Relaxed structures from a DFT study of a free-standing (011) film of 7 cation layers cut from non-polar orthorhombic (Pbcn) HfO2; indexed on a 4.9 × 5.7 × 5.2 Å cell, bare

They can include metastable forms, forms that only their symmetry keeps from distorting, and reference structures, such as a clean host or a free molecule. Many lattices were held, and may come from another functional. Learned potentials proposed many of the starting structures, and made any amorphous part.

A film (14 Hf and 28 O atoms), relaxed in r2SCAN+rVV10:
42
Lattice="4.8995 0 0 0 7.7247 0 0 0 27" pbc="T T F"
O 0.604 7.496 6.982
O 3.602 2.795 7.552
O 1.332 4.425 7.822
Hf 4.678 1.262 8.032
Hf 0.097 5.913 8.047
O 3.5 7.42 8.502
O 1.394 1.664 9.107
Hf 2.485 3.478 9.084
O 3.822 4.939 9.521
O 1.018 6.503 9.743
Hf 2.45 0.189 10.122
O 3.777 1.863 10.152
O 1.202 3.751 10.887
Hf 0.001 5.469 11.273
O 3.586 7.014 11.555
O 1.398 0.781 11.813
Hf 0.065 2.297 11.817
O 3.808 4.031 12.234
O 1.347 5.878 12.76
Hf 2.509 7.627 13.342
O 3.821 1.427 13.356
O 1.085 2.839 13.643
Hf 2.398 4.363 13.658
O 3.56 6.113 14.239
O 1.098 0.236 14.765
Hf 4.841 1.968 15.182
O 3.508 3.485 15.187
O 1.32 4.977 15.444
Hf 0.005 6.522 15.726
O 3.704 0.516 16.112
O 1.128 2.404 16.848
Hf 2.456 4.077 16.878
O 3.888 5.488 17.256
O 1.084 7.052 17.479
Hf 2.42 0.789 17.915
O 3.512 2.603 17.893
O 1.405 4.571 18.498
Hf 0.227 3.005 18.968
Hf 4.808 6.079 18.952
O 3.573 7.566 19.177
O 1.303 1.472 19.447
O 4.301 4.496 20.018
